Relaxed structures: I4/mcm Mo5Si3(101) on Cm ScAl3N4(010) [wurtzite (11-20)]

2 cells of Mo5Si3(101) on 2 of ScAl3N4(010), with [010] along [101]; the film is strained by +5.0% and +3.5% in the plane and −2.8% along its normal. The learned potential PET-MAD placed the film on the substrate, for up to three pairs of terminations. DFT then relaxed up to 6 Å on each side of the interface, with the rest of the substrate held and the rest of the film rigid, and the same atoms of each slab alone.

The strained slab of I4/mcm Mo5Si3(101) alone (60 Mo and 36 Si atoms), relaxed in r2SCAN+rVV10:
96
Lattice="0.0003 10.1111 0 -11.1839 0 0 0 0 24" pbc="T T F"
Si -7.407 2.597 6.533
Si -1.815 7.652 6.533
Si -3.835 4.299 6.571
Mo -8.72 4.832 6.591
Si -9.426 9.354 6.571
Mo -3.127 9.887 6.59
Mo -2.046 2.41 6.697
Mo -7.638 7.465 6.697
Mo -9.972 1.894 6.851
Si -11.146 4.309 6.893
Mo -4.38 6.949 6.851
Si -5.553 9.365 6.894
Mo -4.886 1.903 7.025
Mo -10.479 6.959 7.025
Mo -6.198 4.796 7.496
Mo -0.606 9.852 7.496
Mo -7.575 0.369 8.03
Mo -1.984 5.425 8.03
Si -2.675 0.948 8.692
Mo -0.729 2.619 8.703
Mo -8.885 3.33 8.687
Si -8.266 6.004 8.692
Mo -6.321 7.675 8.703
Mo -3.293 8.386 8.686
Si -6.367 2.571 8.847
Si -0.775 7.627 8.847
Mo -3.731 3.348 9.001
Mo -9.322 8.403 9.001
Si -9.845 0.849 9.183
Si -4.253 5.905 9.183
Mo -5.016 0.297 9.491
Mo -10.607 5.352 9.491
Mo -6.347 4.846 10.227
Mo -0.754 9.901 10.227
Si -1.588 4.274 10.528
Si -7.179 9.329 10.528
Mo -7.72 1.711 10.835
Mo -2.127 6.766 10.835
Mo -10.714 2.588 10.937
Mo -5.122 7.644 10.937
Si -5.154 2.55 10.956
Si -10.745 7.606 10.956
Mo -2.516 1.833 11.077
Mo -8.108 6.888 11.077
Si -8.621 4.282 11.284
Si -3.029 9.338 11.284
Mo -3.868 4.878 11.67
Mo -9.46 9.934 11.67
Mo -5.228 0.295 12.323
Mo -10.819 5.351 12.323
Si -0.482 0.886 12.704
Si -6.074 5.942 12.704
Si -3.936 2.621 13.037
Mo -6.559 3.365 12.951
Si -9.528 7.677 13.037
Mo -0.967 8.42 12.951
Mo -9.559 2.566 13.063
Mo -3.967 7.622 13.063
Mo -1.383 3.403 13.152
Mo -6.975 8.459 13.152
Si -7.5 0.876 13.431
Si -1.908 5.932 13.431
Mo -2.742 0.309 13.779
Mo -8.334 5.365 13.779
Mo -4.04 4.839 14.555
Mo -9.632 9.895 14.555
Si -10.468 4.332 14.817
Si -4.876 9.388 14.817
Mo -5.379 1.845 14.988
Mo -10.971 6.901 14.988
Si -2.734 2.58 15.151
Si -8.326 7.636 15.151
Mo -0.219 1.867 15.271
Mo -8.376 2.575 15.26
Si -6.415 4.247 15.331
Mo -5.811 6.923 15.271
Mo -2.784 7.63 15.26
Si -0.823 9.303 15.331
Mo -1.526 4.838 15.995
Mo -7.118 9.893 15.995
Mo -2.897 0.372 16.513
Mo -8.488 5.427 16.513
Mo -4.247 3.296 16.954
Mo -9.839 8.352 16.954
Si -9.095 0.914 17.14
Si -3.503 5.969 17.14
Mo -10.37 3.255 17.157
Mo -4.778 8.31 17.157
Mo -7.058 2.681 17.268
Mo -1.466 7.737 17.268
Mo -0.329 0.392 17.409
Si -5.236 0.865 17.419
Si -1.693 2.606 17.427
Mo -5.921 5.447 17.409
Si -10.828 5.921 17.419
Si -7.284 7.662 17.427

The interface (72 Al, 60 Mo, 96 N, 24 Sc and 36 Si atoms), relaxed in r2SCAN+rVV10:
288
Lattice="0.0003 10.1111 0 -11.1839 0 0 0 0 44.8" pbc="T T F"
Sc -8.468 4.989 6.812
Sc -2.876 4.989 6.812
N -6.631 9.406 6.893
N -1.039 9.406 6.893
N -6.542 4.471 7.096
N -0.95 4.471 7.096
N -8.326 1.934 7.178
N -2.735 1.934 7.178
N -8.405 6.927 7.173
N -2.813 6.927 7.173
Al -8.17 0.13 7.262
Al -2.578 0.13 7.262
Al -6.777 7.66 7.297
Al -1.185 7.66 7.297
Al -6.7 2.709 7.389
Al -1.108 2.709 7.389
N -9.457 4.414 8.506
N -3.865 4.414 8.506
Sc -11.158 10.06 8.488
Sc -5.566 10.06 8.488
Al -9.355 2.548 8.633
Al -3.763 2.548 8.633
Al -5.61 5.096 8.585
Al -0.018 5.096 8.585
N -11.182 7.06 8.64
N -5.59 7.06 8.64
Al -9.315 7.601 8.628
Al -3.723 7.601 8.628
N -9.179 9.515 8.626
N -3.587 9.515 8.626
N -11.178 2.033 8.684
N -5.586 2.033 8.684
Al -8.343 0.035 10.232
Al -2.751 0.035 10.232
N -8.364 2.008 10.237
N -2.772 2.008 10.237
N -6.408 4.523 10.229
N -0.816 4.523 10.229
Sc -8.412 5.04 10.164
Sc -2.819 5.04 10.164
N -6.603 9.48 10.165
N -1.011 9.48 10.165
Al -6.498 2.615 10.274
Al -0.906 2.615 10.274
N -8.4 7.117 10.252
N -2.808 7.117 10.252
Al -6.548 7.603 10.258
Al -0.956 7.603 10.258
N -11.182 2.079 11.818
N -5.59 2.079 11.818
Al -9.321 2.544 11.818
Al -3.729 2.544 11.818
N -9.426 4.414 11.818
N -3.834 4.414 11.818
Al -11.147 5.108 11.818
Al -5.555 5.108 11.818
N -11.145 7.068 11.818
N -5.553 7.068 11.818
Al -9.277 7.681 11.818
Al -3.685 7.681 11.818
N -9.186 9.583 11.818
N -3.594 9.583 11.818
Sc -11.182 10.11 11.818
Sc -5.59 10.11 11.818
Al -8.351 0.052 13.419
Al -2.759 0.052 13.419
N -8.349 2.012 13.419
N -2.757 2.012 13.419
Al -6.482 2.625 13.419
Al -0.89 2.625 13.419
N -6.39 4.527 13.419
N -0.798 4.527 13.419
Sc -8.386 5.054 13.419
Sc -2.795 5.054 13.419
N -8.385 7.134 13.419
N -2.793 7.134 13.419
Al -6.525 7.6 13.419
Al -0.933 7.6 13.419
N -6.63 9.47 13.419
N -1.038 9.47 13.419
N -11.182 2.079 15.02
N -5.59 2.079 15.02
Al -9.321 2.544 15.02
Al -3.729 2.544 15.02
N -9.426 4.414 15.02
N -3.834 4.414 15.02
Al -11.147 5.108 15.02
Al -5.555 5.108 15.02
N -11.145 7.068 15.02
N -5.553 7.068 15.02
Al -9.277 7.681 15.02
Al -3.685 7.681 15.02
N -9.186 9.583 15.02
N -3.594 9.583 15.02
Sc -11.182 10.11 15.02
Sc -5.59 10.11 15.02
Al -8.351 0.052 16.62
Al -2.759 0.052 16.62
N -8.349 2.012 16.62
N -2.757 2.012 16.62
Al -6.482 2.625 16.62
Al -0.89 2.625 16.62
N -6.39 4.527 16.62
N -0.798 4.527 16.62
Sc -8.386 5.054 16.62
Sc -2.795 5.054 16.62
N -8.385 7.134 16.62
N -2.793 7.134 16.62
Al -6.525 7.6 16.62
Al -0.933 7.6 16.62
N -6.63 9.47 16.62
N -1.038 9.47 16.62
N -11.182 2.079 18.221
N -5.59 2.079 18.221
Al -9.321 2.544 18.221
Al -3.729 2.544 18.221
N -9.426 4.414 18.221
N -3.834 4.414 18.221
Al -11.147 5.108 18.221
Al -5.555 5.108 18.221
N -11.145 7.068 18.221
N -5.553 7.068 18.221
Al -9.277 7.681 18.221
Al -3.685 7.681 18.221
N -9.186 9.583 18.221
N -3.594 9.583 18.221
Sc -11.182 10.11 18.221
Sc -5.59 10.11 18.221
Al -8.348 0.057 19.813
Al -2.753 0.054 19.82
N -8.357 2.026 19.808
N -2.763 2.024 19.817
Al -6.483 2.622 19.799
Al -0.896 2.618 19.817
N -6.384 4.528 19.831
N -0.813 4.523 19.833
Sc -8.393 5.033 19.85
N -8.379 7.108 19.784
N -2.79 7.104 19.788
Al -6.529 7.607 19.803
Al -0.944 7.606 19.796
Sc -2.81 5.028 19.877
N -6.613 9.486 19.85
N -1.022 9.486 19.85
Al -9.304 7.657 21.339
N -5.588 2.064 21.368
N -0.021 2.059 21.422
Al -3.746 2.549 21.39
Al -9.361 2.553 21.377
Al -5.554 5.112 21.44
N -11.175 7.074 21.379
N -5.554 7.069 21.389
Al -3.694 7.649 21.357
N -9.214 9.557 21.372
N -3.574 9.552 21.403
N -9.451 4.427 21.474
Al -0.007 5.111 21.455
Sc -5.574 10.091 21.488
Sc -0.019 10.084 21.508
N -3.809 4.421 21.559
N -8.361 1.958 22.902
Al -6.543 2.624 22.913
N -2.798 7.023 22.92
N -8.377 7.084 22.895
Al -8.358 0.015 22.96
Al -2.775 0.005 23.034
N -2.755 1.969 22.967
Al -0.913 2.599 23.015
N -6.432 4.522 23.009
Al -6.561 7.606 22.953
Al -0.995 7.616 22.953
N -0.866 4.501 23.085
Sc -8.422 5.019 23.125
N -6.646 9.457 23.08
N -1.039 9.486 23.181
Sc -2.878 4.96 23.297
N -11.12 7.036 24.348
Al -9.377 7.726 24.312
Al -3.796 7.663 24.334
N -5.694 1.99 24.399
Al -9.329 2.369 24.44
Al -3.881 2.364 24.377
N -5.543 6.987 24.457
N -3.823 9.504 24.454
N -9.263 9.561 24.495
N -11.173 2.015 24.572
N -9.477 4.225 24.657
Al -11.14 5.134 24.652
Al -5.732 5.102 24.699
Sc -5.791 10.107 24.843
N -4.069 4.165 24.934
Sc -0.04 10.039 24.937
Si -0.456 2.673 26.216
Si -5.947 7.631 26.186
Mo -5.545 2.95 26.353
Mo -0.18 7.444 26.448
Mo -8.858 3.822 26.587
Si -9.203 6.337 26.57
Mo -3.399 8.747 26.615
Mo -8.414 8.816 26.586
Si -3.858 1.084 26.708
Mo -2.924 3.681 26.705
Si -8.034 1.323 26.835
Si -2.531 6.297 26.857
Mo -7.035 5.7 27.422
Mo -1.583 0.752 27.516
Mo -0.244 5.114 27.531
Mo -5.91 0.132 27.901
Si -10.578 9.594 27.993
Si -4.966 4.626 28.315
Mo -10.108 2.136 28.461
Mo -6.969 2.925 28.517
Mo -4.52 7.222 28.473
Si -1.423 2.996 28.63
Mo -1.392 7.945 28.575
Si -7.029 8.03 28.575
Mo -9.615 7.3 28.815
Mo -4.037 2.257 28.867
Si -9.148 4.671 28.995
Si -3.582 9.721 28.994
Mo -8.443 0.186 29.28
Mo -2.722 5.204 29.346
Mo -1.331 0.636 30.065
Mo -6.934 5.736 30.081
Si -6.154 1.262 30.335
Si -0.553 6.296 30.35
Mo 0 3.758 30.571
Mo -5.625 8.844 30.582
Mo -8.162 2.956 30.695
Si -8.181 8.038 30.744
Mo -2.6 8.019 30.716
Si -2.571 2.965 30.768
Mo -10.816 8.824 30.822
Mo -5.208 3.77 30.862
Si -10.228 1.295 31.044
Si -4.649 6.351 31.045
Mo -3.888 0.665 31.456
Mo -9.479 5.721 31.456
Mo -8.12 0.193 32.109
Mo -2.528 5.248 32.109
Si -7.274 4.657 32.49
Si -1.682 9.713 32.49
Mo -1.197 2.179 32.737
Mo -6.788 7.235 32.737
Mo -9.367 2.963 32.84
Si -3.781 2.959 32.84
Si -9.373 8.015 32.84
Mo -3.775 8.018 32.84
Mo -6.363 2.171 32.942
Mo -0.771 7.226 32.942
Si -0.219 4.651 33.142
Si -5.811 9.706 33.142
Mo -10.618 0.183 33.549
Mo -5.026 5.238 33.549
Mo -3.707 0.696 34.341
Mo -9.299 5.752 34.341
Si -8.525 1.237 34.607
Si -2.933 6.293 34.607
Mo -2.374 3.729 34.807
Mo -7.966 8.785 34.807
Si -4.995 2.983 34.946
Si -10.586 8.039 34.946
Mo -10.587 2.979 35.032
Mo -4.995 8.034 35.032
Si -1.355 1.31 35.131
Mo -7.515 3.659 35.066
Si -6.947 6.365 35.131
Mo -1.923 8.714 35.066
Mo -6.238 0.661 35.627
Mo -0.646 5.717 35.627
Mo -10.471 0.169 36.288
Mo -4.879 5.224 36.288
Mo -3.559 2.208 36.794
Mo -9.151 7.264 36.794
Si -9.782 4.531 36.902
Si -4.19 9.587 36.902
Mo -8.469 2.216 37.004
Mo -2.877 7.272 37.004
Mo -0.766 2.97 37.076
Mo -6.358 8.026 37.076
Mo -1.856 0.157 37.222
Mo -7.447 5.212 37.222
Si -6.033 3.075 37.255
Si -0.441 8.13 37.255
Si -2.651 4.656 37.361
Si -8.243 9.711 37.361
Mo -6.099 0.697 38.021
Mo -0.507 5.752 38.021

The strained slab of I4/mcm Mo5Si3(101) alone (60 Mo and 36 Si atoms), relaxed in r2SCAN+rVV10:
96
Lattice="0.0003 10.1111 0 -11.1839 0 0 0 0 25.6" pbc="T T F"
Si -3.809 1.113 6.978
Si -0.274 3.005 7.045
Si -9.401 6.17 6.977
Si -5.865 8.06 7.044
Mo -5.606 2.892 7.116
Mo -0.025 7.94 7.117
Mo -8.934 3.64 7.259
Mo -3.342 8.695 7.258
Si -8.04 1.161 7.409
Mo -2.901 3.568 7.424
Si -2.445 6.218 7.407
Mo -8.49 8.621 7.423
Mo -1.516 0.866 8.024
Mo -7.108 5.921 8.024
Mo -5.812 0.255 8.407
Mo -0.218 5.311 8.408
Si -4.976 4.688 8.802
Si -10.566 9.742 8.795
Mo -6.976 2.947 9.041
Mo -1.382 8.004 9.046
Mo -10.014 2.208 9.107
Mo -4.42 7.265 9.106
Si -1.356 3.074 9.232
Si -6.947 8.129 9.232
Mo -3.993 2.236 9.401
Mo -9.584 7.291 9.399
Si -9.096 4.729 9.539
Si -3.503 9.785 9.538
Mo -8.35 0.23 9.911
Mo -2.756 5.285 9.909
Mo -1.341 0.715 10.575
Mo -6.933 5.771 10.574
Si -6.142 1.318 10.927
Si -0.549 6.372 10.928
Mo -11.182 3.855 11.194
Mo -5.59 8.912 11.194
Mo -8.166 3.03 11.29
Si -2.562 3.011 11.347
Si -8.154 8.066 11.346
Mo -2.576 8.085 11.291
Mo -5.167 3.779 11.402
Mo -10.76 8.835 11.402
Si -10.232 1.325 11.65
Si -4.64 6.381 11.649
Mo -3.86 0.71 12.045
Mo -9.452 5.765 12.045
Mo -8.093 0.237 12.698
Mo -2.5 5.292 12.698
Si -7.247 4.702 13.079
Si -1.654 9.757 13.079
Mo -1.169 2.223 13.326
Mo -6.761 7.279 13.326
Mo -9.339 3.007 13.429
Si -3.754 3.003 13.429
Si -9.346 8.059 13.429
Mo -3.747 8.062 13.429
Mo -6.336 2.215 13.531
Mo -0.744 7.27 13.531
Si -0.191 4.695 13.731
Si -5.783 9.75 13.731
Mo -10.591 0.227 14.138
Mo -4.999 5.282 14.138
Mo -3.68 0.74 14.93
Mo -9.272 5.796 14.93
Si -8.498 1.281 15.197
Si -2.905 6.337 15.197
Mo -2.347 3.773 15.397
Mo -7.939 8.829 15.397
Si -4.967 3.027 15.535
Si -10.559 8.083 15.535
Mo -10.559 3.023 15.621
Mo -4.967 8.079 15.621
Si -1.327 1.353 15.72
Mo -7.488 3.703 15.656
Si -6.919 6.409 15.72
Mo -1.896 8.758 15.656
Mo -6.211 0.705 16.216
Mo -0.619 5.761 16.216
Mo -10.444 0.213 16.878
Mo -4.851 5.269 16.878
Mo -3.532 2.252 17.384
Mo -9.123 7.308 17.384
Si -9.754 4.575 17.491
Si -4.162 9.631 17.491
Mo -8.441 2.26 17.593
Mo -2.849 7.316 17.593
Mo -0.739 3.014 17.666
Mo -6.331 8.07 17.666
Mo -1.828 0.201 17.811
Si -6.006 3.119 17.844
Mo -7.42 5.256 17.811
Si -0.414 8.174 17.844
Si -2.624 4.7 17.95
Si -8.216 9.755 17.95
Mo -6.072 0.741 18.61
Mo -0.48 5.796 18.61

The interface (72 Al, 60 Mo, 96 N, 24 Sc and 36 Si atoms), relaxed in r2SCAN+rVV10:
288
Lattice="0.0003 10.1111 0 -11.1839 0 0 0 0 44.8" pbc="T T F"
Sc -8.468 4.989 6.972
Sc -2.876 4.989 6.972
N -6.631 9.406 7.053
N -1.039 9.406 7.053
N -8.326 1.934 7.339
N -2.735 1.934 7.339
N -6.542 4.471 7.256
N -0.95 4.471 7.256
N -8.405 6.927 7.333
N -2.813 6.927 7.333
Al -8.17 0.13 7.423
Al -2.578 0.13 7.423
Al -6.777 7.66 7.457
Al -1.185 7.66 7.457
Al -6.7 2.709 7.55
Al -1.108 2.709 7.55
Sc -11.158 10.06 8.649
Sc -5.566 10.06 8.649
N -9.457 4.414 8.667
N -3.865 4.414 8.667
Al -5.61 5.096 8.746
Al -0.018 5.096 8.746
N -11.178 2.033 8.844
N -5.586 2.033 8.844
Al -9.355 2.548 8.793
Al -3.763 2.548 8.793
N -11.182 7.06 8.801
N -5.59 7.06 8.801
Al -9.315 7.601 8.789
Al -3.723 7.601 8.789
N -9.179 9.515 8.787
N -3.587 9.515 8.787
Sc -8.412 5.04 10.325
Sc -2.819 5.04 10.325
N -6.603 9.48 10.325
N -1.011 9.48 10.325
Al -8.343 0.035 10.393
Al -2.751 0.035 10.393
N -8.364 2.008 10.398
N -2.772 2.008 10.398
Al -6.498 2.615 10.435
Al -0.906 2.615 10.435
N -6.408 4.523 10.39
N -0.816 4.523 10.39
N -8.4 7.117 10.413
N -2.808 7.117 10.413
Al -6.548 7.603 10.418
Al -0.956 7.603 10.418
N -11.182 2.079 11.979
N -5.59 2.079 11.979
Al -9.321 2.544 11.979
Al -3.729 2.544 11.979
N -9.426 4.414 11.979
N -3.834 4.414 11.979
Al -11.147 5.108 11.979
Al -5.555 5.108 11.979
N -11.145 7.068 11.979
N -5.553 7.068 11.979
Al -9.277 7.681 11.979
Al -3.685 7.681 11.979
N -9.186 9.583 11.979
N -3.594 9.583 11.979
Sc -11.182 10.11 11.979
Sc -5.59 10.11 11.979
Al -8.351 0.052 13.58
Al -2.759 0.052 13.58
N -8.349 2.012 13.58
N -2.757 2.012 13.58
Al -6.482 2.625 13.58
Al -0.89 2.625 13.58
N -6.39 4.527 13.58
N -0.798 4.527 13.58
Sc -8.386 5.054 13.58
Sc -2.795 5.054 13.58
N -8.385 7.134 13.58
N -2.793 7.134 13.58
Al -6.525 7.6 13.58
Al -0.933 7.6 13.58
N -6.63 9.47 13.58
N -1.038 9.47 13.58
N -11.182 2.079 15.18
N -5.59 2.079 15.18
Al -9.321 2.544 15.18
Al -3.729 2.544 15.18
N -9.426 4.414 15.18
N -3.834 4.414 15.18
Al -11.147 5.108 15.18
Al -5.555 5.108 15.18
N -11.145 7.068 15.18
N -5.553 7.068 15.18
Al -9.277 7.681 15.18
Al -3.685 7.681 15.18
N -9.186 9.583 15.18
N -3.594 9.583 15.18
Sc -11.182 10.11 15.18
Sc -5.59 10.11 15.18
Al -8.351 0.052 16.781
Al -2.759 0.052 16.781
N -8.349 2.012 16.781
N -2.757 2.012 16.781
Al -6.482 2.625 16.781
Al -0.89 2.625 16.781
N -6.39 4.527 16.781
N -0.798 4.527 16.781
Sc -8.386 5.054 16.781
Sc -2.795 5.054 16.781
N -8.385 7.134 16.781
N -2.793 7.134 16.781
Al -6.525 7.6 16.781
Al -0.933 7.6 16.781
N -6.63 9.47 16.781
N -1.038 9.47 16.781
N -11.182 2.079 18.382
N -5.59 2.079 18.382
Al -9.321 2.544 18.382
Al -3.729 2.544 18.382
N -9.426 4.414 18.382
N -3.834 4.414 18.382
Al -11.147 5.108 18.382
Al -5.555 5.108 18.382
N -11.145 7.068 18.382
N -5.553 7.068 18.382
Al -9.277 7.681 18.382
Al -3.685 7.681 18.382
N -9.186 9.583 18.382
N -3.594 9.583 18.382
Sc -11.182 10.11 18.382
Sc -5.59 10.11 18.382
Al -0.942 7.598 19.94
Al -8.35 0.047 19.999
Al -2.769 0.058 19.988
N -8.356 2.019 19.989
N -2.767 2.028 19.998
Al -6.484 2.627 19.955
Al -0.898 2.627 19.967
N -6.386 4.53 19.988
N -0.811 4.524 19.97
Sc -8.389 5.042 20.016
Sc -2.811 5.027 20.044
N -8.379 7.121 19.974
N -2.795 7.109 19.962
Al -6.529 7.601 19.967
N -6.623 9.476 19.99
N -1.044 9.474 19.971
N -5.589 2.068 21.517
N -0.005 2.073 21.549
N -11.129 7.048 21.486
N -5.559 7.061 21.55
Al -3.701 7.66 21.543
Sc -11.173 0.003 21.566
Al -9.343 2.555 21.578
Al -3.742 2.562 21.606
Al -11.15 5.093 21.566
Al -5.542 5.112 21.592
Al -9.273 7.663 21.572
N -9.181 9.571 21.61
N -3.622 9.571 21.57
Sc -5.612 10.098 21.621
N -9.409 4.425 21.651
N -3.807 4.434 21.721
Al -0.955 7.597 22.992
Al -6.51 2.608 23.059
Al -0.913 2.598 23.144
N -0.813 4.485 23.144
N -2.767 7.058 23.095
Al -6.538 7.588 23.134
N -1.08 9.453 23.104
Al -2.786 0.042 23.183
N -8.361 2.004 23.191
N -2.766 2.001 23.213
N -6.417 4.5 23.173
N -8.364 7.086 23.176
N -6.661 9.436 23.217
Al -8.379 0.022 23.272
Sc -8.415 5.022 23.337
Sc -2.785 4.992 23.447
N -5.587 1.951 24.528
N -11.09 7.078 24.461
N -11.16 1.953 24.636
N -5.455 6.996 24.596
Al -3.683 7.669 24.628
Al -9.4 2.566 24.713
Al -11.177 5.133 24.732
Al -5.545 5.112 24.713
Al -9.318 7.687 24.691
N -3.626 9.504 24.721
Al -3.792 2.461 24.781
N -9.286 9.514 24.814
Sc -0.072 9.983 24.768
Sc -5.59 9.964 24.857
N -9.461 4.412 24.952
N -3.916 4.294 25.057
Mo -6.84 2.396 26.085
Mo -1.233 7.353 26.055
Mo -0.247 2.172 26.65
Mo -5.719 7.248 26.672
Si -6.932 4.88 27.02
Mo -9.483 4.112 27.148
Mo -4.431 4.143 27.125
Mo -1.25 4.994 27.081
Mo -3.798 9.125 27.118
Si -1.276 9.893 27.144
Si -4.843 1.491 27.215
Si -10.398 6.621 27.223
Mo -9.919 9.238 27.175
Mo -6.906 10.012 27.178
Si -9.015 1.556 27.456
Si -3.396 6.547 27.463
Mo -2.507 2.082 27.896
Mo -8.068 7.166 27.894
Mo -6.873 2.638 28.66
Mo -1.259 7.659 28.665
Si -0.469 3.254 29.014
Si -6.051 8.28 29.047
Mo -11.093 0.652 29.217
Si -8.111 4.869 29.248
Mo -5.542 5.663 29.176
Mo -2.527 4.868 29.251
Si -2.51 9.912 29.265
Mo -8.098 9.965 29.278
Mo -5.072 0.538 29.466
Mo -10.657 5.6 29.468
Si -4.541 3.16 29.64
Si -10.133 8.228 29.644
Mo -9.398 2.602 30.024
Mo -3.79 7.641 30.018
Mo -2.413 2.089 30.715
Mo -7.997 7.157 30.703
Si -7.216 1.511 31.102
Si -1.625 6.544 31.084
Mo -6.696 4.09 31.311
Mo -1.094 9.129 31.309
Si -9.259 4.859 31.422
Mo -3.67 4.862 31.423
Mo -9.261 9.918 31.423
Si -3.667 9.915 31.422
Mo -0.661 4.076 31.521
Mo -6.253 9.132 31.521
Si -0.169 1.5 31.771
Si -5.761 6.555 31.771
Mo -4.923 2.096 32.157
Mo -10.514 7.152 32.157
Mo -9.155 2.569 32.81
Mo -3.563 7.624 32.81
Si -2.717 3.16 33.191
Si -8.309 8.215 33.191
Mo -2.236 0.581 33.442
Mo -7.828 5.636 33.442
Si -10.445 4.87 33.506
Mo -4.822 4.856 33.547
Mo -10.414 9.912 33.547
Si -4.853 9.926 33.506
Mo -7.417 0.594 33.635
Mo -1.825 5.649 33.635
Si -6.87 3.138 33.883
Si -1.278 8.194 33.883
Mo -0.453 2.574 34.28
Mo -6.045 7.63 34.28
Mo -4.694 2.054 34.94
Mo -10.286 7.109 34.94
Si -9.468 1.53 35.323
Si -3.876 6.586 35.323
Mo -8.98 4.103 35.441
Mo -3.388 9.159 35.441
Si -0.453 4.882 35.613
Si -6.044 9.938 35.613
Mo -6.031 4.831 35.714
Mo -0.439 9.887 35.714
Mo -2.971 4.095 35.759
Mo -8.563 9.151 35.759
Si -2.421 1.51 36.039
Si -8.013 6.565 36.039
Mo -7.166 2.081 36.443
Mo -1.574 7.137 36.443
Mo -0.257 2.682 36.87
Mo -5.849 7.738 36.87
Mo -4.473 0.374 37.409
Si -5.008 3.085 37.416
Mo -10.065 5.43 37.409
Si -10.6 8.141 37.416
Mo -9.614 0.437 37.602
Mo -4.022 5.493 37.602
Mo -7.298 4.738 37.706
Mo -1.706 9.794 37.706
Si -1.493 4.873 37.819
Si -7.084 9.928 37.819
Si -9.131 3.008 37.859
Si -3.539 8.064 37.859

The strained slab of I4/mcm Mo5Si3(101) alone (60 Mo and 36 Si atoms), relaxed in r2SCAN+rVV10:
96
Lattice="0.0003 10.1111 0 -11.1839 0 0 0 0 25.6" pbc="T T F"
Mo -6.8 2.707 7.064
Mo -1.208 7.763 7.064
Si -1.364 0.087 7.587
Si -6.956 5.142 7.587
Si -4.686 1.447 7.657
Si -10.278 6.503 7.657
Mo -11.077 2.153 7.807
Mo -5.485 7.209 7.808
Mo -0.991 4.861 7.891
Mo -6.583 9.916 7.891
Si -8.721 1.373 8.013
Mo -4.525 4.149 8.009
Si -3.129 6.429 8.013
Mo -10.116 9.205 8.009
Mo -9.284 4.007 8.153
Mo -3.691 9.063 8.153
Mo -2.478 2.118 8.728
Mo -8.07 7.173 8.728
Mo -6.714 2.578 9.421
Mo -1.122 7.634 9.421
Mo -11.058 0.547 9.882
Si -0.434 3.285 9.885
Mo -5.466 5.603 9.882
Si -6.026 8.341 9.885
Si -7.994 4.893 10.036
Mo -2.384 4.941 9.966
Si -2.402 9.949 10.036
Mo -7.976 9.996 9.966
Mo -4.97 0.629 10.199
Mo -10.562 5.684 10.199
Si -4.408 3.185 10.395
Si -10 8.241 10.395
Mo -9.284 2.596 10.712
Mo -3.692 7.652 10.712
Mo -2.354 2.106 11.47
Mo -7.946 7.162 11.47
Si -7.163 1.509 11.863
Si -1.571 6.565 11.863
Mo -6.634 4.093 12.075
Mo -1.042 9.148 12.075
Si -9.192 4.887 12.171
Mo -3.602 4.89 12.172
Mo -9.194 9.946 12.172
Si -3.6 9.942 12.171
Mo -0.593 4.104 12.27
Mo -6.185 9.16 12.27
Si -0.102 1.528 12.521
Si -5.694 6.583 12.521
Mo -4.855 2.124 12.906
Mo -10.447 7.179 12.906
Mo -9.087 2.597 13.56
Mo -3.495 7.652 13.56
Si -2.649 3.188 13.94
Si -8.241 8.243 13.94
Mo -2.168 0.608 14.191
Mo -7.76 5.664 14.191
Si -10.377 4.898 14.256
Mo -4.754 4.884 14.296
Mo -10.346 9.939 14.296
Si -4.785 9.954 14.256
Mo -7.35 0.621 14.384
Mo -1.758 5.677 14.384
Si -6.803 3.166 14.632
Si -1.21 8.222 14.632
Mo -0.385 2.602 15.029
Mo -5.977 7.657 15.029
Mo -4.627 2.081 15.689
Mo -10.219 7.137 15.689
Si -9.4 1.558 16.072
Si -3.808 6.614 16.072
Mo -8.912 4.131 16.19
Mo -3.32 9.186 16.19
Si -0.385 4.91 16.362
Si -5.977 9.966 16.362
Mo -2.904 4.123 16.508
Mo -5.964 4.859 16.463
Mo -8.495 9.179 16.508
Mo -0.371 9.915 16.463
Si -2.354 1.537 16.788
Si -7.946 6.593 16.788
Mo -7.098 2.109 17.192
Mo -1.506 7.164 17.192
Mo -0.19 2.71 17.619
Mo -5.781 7.765 17.619
Mo -4.406 0.402 18.158
Si -4.94 3.113 18.166
Mo -9.998 5.458 18.158
Si -10.532 8.169 18.166
Mo -9.547 0.465 18.351
Mo -3.955 5.521 18.351
Mo -7.23 4.766 18.455
Mo -1.638 9.822 18.455
Si -9.063 3.036 18.608
Si -1.425 4.901 18.569
Si -3.471 8.091 18.608
Si -7.017 9.956 18.569
